Relaxed structures: Im-3m Mo(100) on I-42d CuAlTe2(001)

4 cells of Mo(100) on 1 of CuAlTe2(001), with [010] along [100]; the film is strained by −4.5% and −4.5% in the plane and +2.6% along its normal. The learned potential PET-MAD placed the film on the substrate, for up to three pairs of terminations. DFT then relaxed up to 6 Å on each side of the interface, with the rest of the substrate held and the rest of the film rigid, and the same atoms of each slab alone.

The slab of I-42d CuAlTe2(001) alone (7 Al, 7 Cu and 14 Te atoms), relaxed in r2SCAN+rVV10:
28
Lattice="6.0173 0 0 0 6.0173 0 0 0 35.84" pbc="T T F"
Te 4.414 4.869 7.089
Cu 3.63 3.642 9.087
Al 5.474 5.573 9.181
Te 1.518 4.511 10.408
Te 4.419 1.603 10.45
Cu 2.993 6.016 11.907
Al 0.026 3.001 11.955
Te 1.504 1.451 13.437
Te 4.513 4.566 13.437
Cu 0 0 14.932
Al 3.009 3.009 14.932
Te 4.566 1.504 16.427
Te 1.451 4.513 16.427
Al 3.009 0 17.922
Cu 0 3.009 17.922
Te 1.504 1.558 19.417
Te 4.513 4.459 19.417
Al 0 0 20.912
Cu 3.009 3.009 20.912
Te 4.459 1.504 22.407
Te 1.558 4.513 22.407
Cu 3.012 0.018 23.93
Al 0.008 2.976 23.887
Te 4.603 4.595 25.387
Te 1.508 1.481 25.45
Al 2.565 3.548 26.685
Cu 0.596 5.393 26.758
Te 1.868 4.657 28.752

The strained slab of Im-3m Mo(100) alone (32 Mo atoms), relaxed in r2SCAN+rVV10:
32
Lattice="6.0173 0 0 0 6.0173 0 0 0 25.6" pbc="T T F"
Mo 3.67 2.731 7.182
Mo 0.93 3.001 7.182
Mo 0.665 5.738 7.182
Mo 3.941 6.01 7.182
Mo 2.295 1.355 8.714
Mo 5.317 1.368 8.714
Mo 2.308 4.376 8.715
Mo 5.303 4.364 8.715
Mo 0.798 2.867 10.364
Mo 3.805 2.865 10.364
Mo 0.796 5.873 10.364
Mo 3.807 5.875 10.364
Mo 2.3 1.361 11.951
Mo 5.311 1.362 11.951
Mo 2.302 4.371 11.951
Mo 5.309 4.369 11.951
Mo 0.797 2.866 13.622
Mo 3.806 2.866 13.622
Mo 0.797 5.874 13.622
Mo 3.806 5.874 13.622
Mo 2.302 1.361 15.22
Mo 5.31 1.361 15.22
Mo 2.302 4.37 15.22
Mo 5.31 4.37 15.22
Mo 0.8 2.865 16.906
Mo 3.808 2.865 16.906
Mo 0.8 5.874 16.906
Mo 3.808 5.874 16.906
Mo 2.311 1.359 18.38
Mo 5.319 1.359 18.38
Mo 2.311 4.368 18.38
Mo 5.319 4.368 18.38
